Relaxed surfaces of Ac2Se3 (Pnma)

Miller indices refer to the conventional cell with roughly a = 8.2 Å, b = 4.5 Å, c = 17.1 Å. A slab's termination, or an adsorbate's site, needn't be the most stable one. Unless it was free, the lattice is the bulk crystal's, which may come from another functional.

A (100) slab (8 Ac and 12 Se atoms), relaxed in r2SCAN with the first 8 atoms held:
20
Lattice="4.4697 0 0 0 17.0885 0 0 0 23.8575" pbc="T T F"
Ac 3.352 3.487 10.745
Se 3.352 13.337 10.729
Se 1.117 1.138 10.883
Se 3.352 6.663 11.86
Se 1.117 10.426 11.997
Se 3.352 15.95 12.975
Se 1.117 3.751 13.128
Ac 1.117 13.602 13.113
Se 1.117 14.861 8.123
Se 3.352 9.673 8.682
Se 1.117 4.803 9.111
Ac 1.117 11.906 9.158
Ac 3.352 16.128 9.736
Ac 1.117 7.693 10.001
Ac 3.352 9.395 13.857
Ac 1.117 0.961 14.122
Ac 3.352 5.183 14.7
Se 3.352 12.286 14.747
Se 1.117 7.416 15.175
Se 3.352 2.228 15.734

A (100) slab (8 Ac and 12 Se atoms), relaxed in r2SCAN with the first 11 atoms held:
20
Lattice="4.4697 0 0 0 17.0885 0 0 0 23.8575" pbc="T T F"
Se 1.117 14.861 6.873
Se 3.352 9.673 7.432
Se 1.117 4.803 7.861
Ac 1.117 11.906 7.908
Ac 3.352 16.128 8.486
Ac 1.117 7.693 8.751
Ac 3.352 3.487 9.495
Se 3.352 13.337 9.479
Se 1.117 1.138 9.633
Se 3.352 6.663 10.61
Se 1.117 10.426 10.747
Se 1.117 3.9 11.793
Ac 1.117 13.401 12.007
Se 3.352 15.892 12.058
Ac 3.352 9.303 12.601
Ac 1.117 1.004 12.859
Ac 3.352 5.191 13.459
Se 3.352 12.125 13.621
Se 1.117 7.414 13.956
Se 3.352 2.297 14.469

A (100) slab with O added as an adsorbate (16 Ac, 1 O and 24 Se atoms), relaxed in r2SCAN with the first 22 atoms held:
41
Lattice="8.9393 0 0 0 17.0885 0 0 0 23.8575" pbc="T T F"
Se 1.117 14.861 6.873
Se 5.587 14.861 6.873
Se 3.352 9.673 7.432
Se 7.822 9.673 7.432
Se 1.117 4.803 7.861
Se 5.587 4.803 7.861
Ac 1.117 11.906 7.908
Ac 5.587 11.906 7.908
Ac 3.352 16.128 8.486
Ac 7.822 16.128 8.486
Ac 1.117 7.693 8.751
Ac 5.587 7.693 8.751
Ac 3.352 3.487 9.495
Ac 7.822 3.487 9.495
Se 3.352 13.337 9.479
Se 7.822 13.337 9.479
Se 1.117 1.138 9.633
Se 5.587 1.138 9.633
Se 3.352 6.663 10.61
Se 7.822 6.663 10.61
Se 1.117 10.426 10.747
Se 5.587 10.426 10.747
Se 1.197 3.943 11.762
Se 5.509 3.942 11.764
Ac 1.119 13.395 12.015
Ac 5.585 13.395 12.015
Se 3.353 15.926 12.032
Se 7.821 15.865 12.123
Ac 3.352 9.281 12.587
Ac 7.822 9.276 12.607
Ac 1.069 1.032 12.846
Ac 5.632 1.031 12.846
O 7.825 2.289 13.031
Ac 7.823 5.066 13.389
Ac 3.353 5.201 13.489
Se 3.352 12.108 13.622
Se 7.822 12.108 13.622
Se 1.083 7.372 13.945
Se 5.623 7.372 13.945
Se 3.35 2.288 14.475
Se 7.812 2.229 14.914

A (100) slab with O added as an adsorbate (16 Ac, 1 O and 24 Se atoms), relaxed in r2SCAN with the first 22 atoms held:
41
Lattice="8.9393 0 0 0 17.0885 0 0 0 23.8575" pbc="T T F"
Se 1.117 14.861 6.873
Se 5.587 14.861 6.873
Se 3.352 9.673 7.432
Se 7.822 9.673 7.432
Se 1.117 4.803 7.861
Se 5.587 4.803 7.861
Ac 1.117 11.906 7.908
Ac 5.587 11.906 7.908
Ac 3.352 16.128 8.486
Ac 7.822 16.128 8.486
Ac 1.117 7.693 8.751
Ac 5.587 7.693 8.751
Ac 3.352 3.487 9.495
Ac 7.822 3.487 9.495
Se 3.352 13.337 9.479
Se 7.822 13.337 9.479
Se 1.117 1.138 9.633
Se 5.587 1.138 9.633
Se 3.352 6.663 10.61
Se 7.822 6.663 10.61
Se 1.117 10.426 10.747
Se 5.587 10.426 10.747
Se 1.117 3.848 11.757
Se 5.588 3.889 11.796
Ac 1.118 13.397 12.002
Ac 5.587 13.425 12.004
Se 3.355 15.875 12.049
Se 7.82 15.874 12.049
Ac 3.407 9.328 12.562
Ac 7.767 9.327 12.561
Ac 1.118 0.975 12.854
Ac 5.588 1.009 12.852
Ac 3.293 5.147 13.518
Ac 7.882 5.147 13.519
Se 3.358 12.12 13.621
Se 7.817 12.12 13.621
Se 5.586 7.425 13.922
O 1.118 6.025 14.2
Se 1.117 7.866 14.432
Se 3.349 2.245 14.484
Se 7.827 2.246 14.484

A (100) slab with O added as an adsorbate (16 Ac, 1 O and 24 Se atoms), relaxed in r2SCAN with the first 22 atoms held:
41
Lattice="8.9393 0 0 0 17.0885 0 0 0 23.8575" pbc="T T F"
Se 1.117 14.861 6.873
Se 5.587 14.861 6.873
Se 3.352 9.673 7.432
Se 7.822 9.673 7.432
Se 1.117 4.803 7.861
Se 5.587 4.803 7.861
Ac 1.117 11.906 7.908
Ac 5.587 11.906 7.908
Ac 3.352 16.128 8.486
Ac 7.822 16.128 8.486
Ac 1.117 7.693 8.751
Ac 5.587 7.693 8.751
Ac 3.352 3.487 9.495
Ac 7.822 3.487 9.495
Se 3.352 13.337 9.479
Se 7.822 13.337 9.479
Se 1.117 1.138 9.633
Se 5.587 1.138 9.633
Se 3.352 6.663 10.61
Se 7.822 6.663 10.61
Se 1.117 10.426 10.747
Se 5.587 10.426 10.747
Se 1.106 3.899 11.797
Se 5.599 3.9 11.797
Ac 1.19 13.345 12.067
Ac 5.515 13.347 12.065
Se 7.822 15.878 12.075
Se 3.353 15.827 12.162
O 3.355 12.088 12.447
Ac 7.822 9.285 12.588
Ac 3.352 9.491 12.646
Ac 1.108 0.999 12.87
Ac 5.597 0.999 12.87
Ac 3.352 5.246 13.428
Ac 7.822 5.199 13.457
Se 7.819 12.095 13.642
Se 1.127 7.464 13.94
Se 5.577 7.464 13.939
Se 3.356 12.16 14.335
Se 3.352 2.32 14.439
Se 7.822 2.305 14.483

A (100) slab with O added as an adsorbate (16 Ac, 1 O and 24 Se atoms), relaxed in r2SCAN with the first 22 atoms held:
41
Lattice="8.9393 0 0 0 17.0885 0 0 0 23.8575" pbc="T T F"
Se 1.117 14.861 6.873
Se 5.587 14.861 6.873
Se 3.352 9.673 7.432
Se 7.822 9.673 7.432
Se 1.117 4.803 7.861
Se 5.587 4.803 7.861
Ac 1.117 11.906 7.908
Ac 5.587 11.906 7.908
Ac 3.352 16.128 8.486
Ac 7.822 16.128 8.486
Ac 1.117 7.693 8.751
Ac 5.587 7.693 8.751
Ac 3.352 3.487 9.495
Ac 7.822 3.487 9.495
Se 3.352 13.337 9.479
Se 7.822 13.337 9.479
Se 1.117 1.138 9.633
Se 5.587 1.138 9.633
Se 3.352 6.663 10.61
Se 7.822 6.663 10.61
Se 1.117 10.426 10.747
Se 5.587 10.426 10.747
Se 5.688 3.947 11.694
Se 1.006 3.942 11.813
Ac 1.098 13.386 12.02
Ac 5.603 13.388 12.016
Se 3.339 15.891 12.103
Se 7.819 15.964 12.078
Ac 3.339 9.229 12.622
Ac 7.821 9.288 12.59
Ac 1.29 1.05 12.733
Ac 5.366 1.134 12.869
O 3.288 2.21 13.279
Ac 3.45 4.802 13.45
Ac 7.77 5.298 13.539
Se 3.352 12.114 13.601
Se 7.818 12.115 13.637
Se 5.547 7.422 13.911
Se 1.156 7.342 13.957
Se 7.776 2.25 14.637
Se 5.972 3.554 15.49

A (100) slab (16 Ac and 24 Se atoms), relaxed in r2SCAN with the first 22 atoms held:
40
Lattice="8.9393 0 0 0 17.0885 0 0 0 23.8575" pbc="T T F"
Se 1.117 14.861 6.873
Se 5.587 14.861 6.873
Se 3.352 9.673 7.432
Se 7.822 9.673 7.432
Se 1.117 4.803 7.861
Se 5.587 4.803 7.861
Ac 1.117 11.906 7.908
Ac 5.587 11.906 7.908
Ac 3.352 16.128 8.486
Ac 7.822 16.128 8.486
Ac 1.117 7.693 8.751
Ac 5.587 7.693 8.751
Ac 3.352 3.487 9.495
Ac 7.822 3.487 9.495
Se 3.352 13.337 9.479
Se 7.822 13.337 9.479
Se 1.117 1.138 9.633
Se 5.587 1.138 9.633
Se 3.352 6.663 10.61
Se 7.822 6.663 10.61
Se 1.117 10.426 10.747
Se 5.587 10.426 10.747
Se 1.117 3.901 11.793
Se 5.587 3.901 11.793
Ac 1.117 13.402 12.008
Ac 5.588 13.402 12.008
Se 3.352 15.893 12.054
Se 7.822 15.893 12.056
Ac 3.352 9.303 12.601
Ac 7.822 9.303 12.603
Ac 1.118 1.005 12.858
Ac 5.586 1.005 12.858
Ac 3.352 5.191 13.459
Ac 7.822 5.191 13.46
Se 3.352 12.126 13.62
Se 7.822 12.125 13.623
Se 1.117 7.416 13.958
Se 5.587 7.416 13.958
Se 3.352 2.291 14.468
Se 7.822 2.292 14.467

A (100) slab with S added as an adsorbate (16 Ac, 1 S and 24 Se atoms), relaxed in r2SCAN with the first 22 atoms held:
41
Lattice="8.9393 0 0 0 17.0885 0 0 0 23.8575" pbc="T T F"
Se 1.117 14.861 6.873
Se 5.587 14.861 6.873
Se 3.352 9.673 7.432
Se 7.822 9.673 7.432
Se 1.117 4.803 7.861
Se 5.587 4.803 7.861
Ac 1.117 11.906 7.908
Ac 5.587 11.906 7.908
Ac 3.352 16.128 8.486
Ac 7.822 16.128 8.486
Ac 1.117 7.693 8.751
Ac 5.587 7.693 8.751
Ac 3.352 3.487 9.495
Ac 7.822 3.487 9.495
Se 3.352 13.337 9.479
Se 7.822 13.337 9.479
Se 1.117 1.138 9.633
Se 5.587 1.138 9.633
Se 3.352 6.663 10.61
Se 7.822 6.663 10.61
Se 1.117 10.426 10.747
Se 5.587 10.426 10.747
Se 1.117 3.909 11.797
Se 5.594 3.878 11.802
Ac 1.118 13.402 12.006
Ac 5.588 13.436 11.999
Se 3.348 15.876 12.034
Se 7.829 15.876 12.034
Ac 3.423 9.328 12.555
Ac 7.748 9.327 12.553
Ac 1.119 0.994 12.858
Ac 5.59 0.988 12.851
Ac 3.34 5.128 13.525
Ac 7.841 5.125 13.535
Se 3.367 12.124 13.607
Se 7.808 12.124 13.606
Se 5.586 7.446 13.933
Se 1.109 7.547 13.964
Se 3.361 2.218 14.476
Se 7.819 2.214 14.482
S 1.129 5.87 15.445

A (100) slab with S added as an adsorbate (16 Ac, 1 S and 24 Se atoms), relaxed in r2SCAN with the first 22 atoms held:
41
Lattice="8.9393 0 0 0 17.0885 0 0 0 23.8575" pbc="T T F"
Se 1.117 14.861 6.873
Se 5.587 14.861 6.873
Se 3.352 9.673 7.432
Se 7.822 9.673 7.432
Se 1.117 4.803 7.861
Se 5.587 4.803 7.861
Ac 1.117 11.906 7.908
Ac 5.587 11.906 7.908
Ac 3.352 16.128 8.486
Ac 7.822 16.128 8.486
Ac 1.117 7.693 8.751
Ac 5.587 7.693 8.751
Ac 3.352 3.487 9.495
Ac 7.822 3.487 9.495
Se 3.352 13.337 9.479
Se 7.822 13.337 9.479
Se 1.117 1.138 9.633
Se 5.587 1.138 9.633
Se 3.352 6.663 10.61
Se 7.822 6.663 10.61
Se 1.117 10.426 10.747
Se 5.587 10.426 10.747
Se 1.143 3.846 11.772
Se 5.631 3.863 11.872
Ac 1.094 13.344 12.013
Ac 5.569 13.357 12.011
Se 7.7 15.907 11.983
Se 3.269 15.91 12.157
Ac 7.826 9.247 12.603
Ac 3.371 9.302 12.612
Ac 0.96 0.929 12.799
Ac 5.507 0.968 12.795
Ac 3.407 5.283 13.484
Ac 8.039 5.049 13.64
Se 3.334 12.127 13.636
Se 7.802 12.116 13.619
Se 1.144 7.495 13.92
Se 5.667 7.416 13.967
Se 7.684 2.072 14.488
Se 3.028 2.293 14.77
S 1.777 4.032 15.469

A (100) slab with S added as an adsorbate (16 Ac, 1 S and 24 Se atoms), relaxed in r2SCAN with the first 22 atoms held:
41
Lattice="8.9393 0 0 0 17.0885 0 0 0 23.8575" pbc="T T F"
Se 1.117 14.861 6.873
Se 5.587 14.861 6.873
Se 3.352 9.673 7.432
Se 7.822 9.673 7.432
Se 1.117 4.803 7.861
Se 5.587 4.803 7.861
Ac 1.117 11.906 7.908
Ac 5.587 11.906 7.908
Ac 3.352 16.128 8.486
Ac 7.822 16.128 8.486
Ac 1.117 7.693 8.751
Ac 5.587 7.693 8.751
Ac 3.352 3.487 9.495
Ac 7.822 3.487 9.495
Se 3.352 13.337 9.479
Se 7.822 13.337 9.479
Se 1.117 1.138 9.633
Se 5.587 1.138 9.633
Se 3.352 6.663 10.61
Se 7.822 6.663 10.61
Se 1.117 10.426 10.747
Se 5.587 10.426 10.747
Se 1.109 3.9 11.807
Se 5.598 3.898 11.808
Se 3.351 15.495 11.796
Ac 1.048 13.289 12.066
Ac 5.649 13.286 12.066
Se 7.818 15.881 12.118
Ac 7.822 9.247 12.607
Ac 3.352 9.291 12.612
Ac 1.134 1.039 12.991
Ac 5.572 1.037 12.993
Ac 7.823 5.177 13.48
Ac 3.353 5.259 13.457
Se 3.349 12.083 13.649
Se 7.819 12.023 13.735
S 3.35 16.306 13.897
Se 1.1 7.439 13.972
Se 5.605 7.44 13.971
Se 7.821 2.302 14.557
Se 3.353 2.53 14.59

A (100) slab with S added as an adsorbate (16 Ac, 1 S and 24 Se atoms), relaxed in r2SCAN with the first 22 atoms held:
41
Lattice="8.9393 0 0 0 17.0885 0 0 0 23.8575" pbc="T T F"
Se 1.117 14.861 6.873
Se 5.587 14.861 6.873
Se 3.352 9.673 7.432
Se 7.822 9.673 7.432
Se 1.117 4.803 7.861
Se 5.587 4.803 7.861
Ac 1.117 11.906 7.908
Ac 5.587 11.906 7.908
Ac 3.352 16.128 8.486
Ac 7.822 16.128 8.486
Ac 1.117 7.693 8.751
Ac 5.587 7.693 8.751
Ac 3.352 3.487 9.495
Ac 7.822 3.487 9.495
Se 3.352 13.337 9.479
Se 7.822 13.337 9.479
Se 1.117 1.138 9.633
Se 5.587 1.138 9.633
Se 3.352 6.663 10.61
Se 7.822 6.663 10.61
Se 1.117 10.426 10.747
Se 5.587 10.426 10.747
Se 1.115 3.883 11.794
Se 5.593 3.882 11.793
Ac 1.073 13.424 11.962
Ac 5.66 13.434 11.954
Se 7.827 15.889 12.019
Se 3.356 15.791 12.175
Ac 7.815 9.321 12.639
Ac 3.355 9.369 12.707
Ac 1.123 1.005 12.878
Ac 5.586 1.005 12.879
Ac 3.354 5.209 13.443
Ac 7.823 5.19 13.459
Se 7.844 12.171 13.609
Se 1.109 7.39 13.958
Se 5.601 7.379 13.959
S 2.325 11.773 14.085
Se 4.586 11.777 14.298
Se 3.354 2.294 14.465
Se 7.825 2.266 14.474

A (100) slab (16 Ac and 24 Se atoms), relaxed in HSE06+D4 with the first 22 atoms held:
40
Lattice="8.9393 0 0 0 17.0885 0 0 0 23.8575" pbc="T T F"
Se 1.117 14.861 6.873
Se 5.587 14.861 6.873
Se 3.352 9.673 7.432
Se 7.822 9.673 7.432
Se 1.117 4.803 7.861
Se 5.587 4.803 7.861
Ac 1.117 11.906 7.908
Ac 5.587 11.906 7.908
Ac 3.352 16.128 8.486
Ac 7.822 16.128 8.486
Ac 1.117 7.693 8.751
Ac 5.587 7.693 8.751
Ac 3.352 3.487 9.495
Ac 7.822 3.487 9.495
Se 3.352 13.337 9.479
Se 7.822 13.337 9.479
Se 1.117 1.138 9.633
Se 5.587 1.138 9.633
Se 3.352 6.663 10.61
Se 7.822 6.663 10.61
Se 1.117 10.426 10.747
Se 5.587 10.426 10.747
Se 1.117 3.916 11.714
Se 5.587 3.916 11.714
Ac 1.117 13.411 11.906
Ac 5.587 13.411 11.906
Se 3.352 15.905 11.899
Se 7.822 15.905 11.899
Ac 3.352 9.302 12.521
Ac 7.822 9.302 12.521
Ac 1.117 0.999 12.727
Ac 5.587 0.999 12.727
Ac 3.352 5.202 13.349
Ac 7.822 5.202 13.349
Se 3.352 12.139 13.489
Se 7.822 12.139 13.489
Se 1.117 7.405 13.821
Se 5.587 7.405 13.821
Se 3.352 2.293 14.29
Se 7.822 2.293 14.29

A (100) slab with S added as an adsorbate (16 Ac, 1 S and 24 Se atoms), relaxed in HSE06+D4 with the first 22 atoms held:
41
Lattice="8.9393 0 0 0 17.0885 0 0 0 23.8575" pbc="T T F"
Se 1.117 14.861 6.873
Se 5.587 14.861 6.873
Se 3.352 9.673 7.432
Se 7.822 9.673 7.432
Se 1.117 4.803 7.861
Se 5.587 4.803 7.861
Ac 1.117 11.906 7.908
Ac 5.587 11.906 7.908
Ac 3.352 16.128 8.486
Ac 7.822 16.128 8.486
Ac 1.117 7.693 8.751
Ac 5.587 7.693 8.751
Ac 3.352 3.487 9.495
Ac 7.822 3.487 9.495
Se 3.352 13.337 9.479
Se 7.822 13.337 9.479
Se 1.117 1.138 9.633
Se 5.587 1.138 9.633
Se 3.352 6.663 10.61
Se 7.822 6.663 10.61
Se 1.117 10.426 10.747
Se 5.587 10.426 10.747
Se 1.118 3.926 11.707
Se 5.589 3.895 11.713
Ac 1.117 13.418 11.913
Ac 5.587 13.451 11.906
Se 3.348 15.886 11.909
Se 7.827 15.886 11.908
Ac 3.424 9.329 12.48
Ac 7.75 9.328 12.479
Ac 1.118 0.995 12.734
Ac 5.588 0.987 12.727
Ac 3.341 5.145 13.4
Ac 7.836 5.144 13.402
Se 3.366 12.138 13.477
Se 7.808 12.137 13.476
Se 5.587 7.44 13.796
Se 1.117 7.511 13.776
Se 3.358 2.234 14.297
Se 7.818 2.233 14.299
S 1.119 5.889 15.296
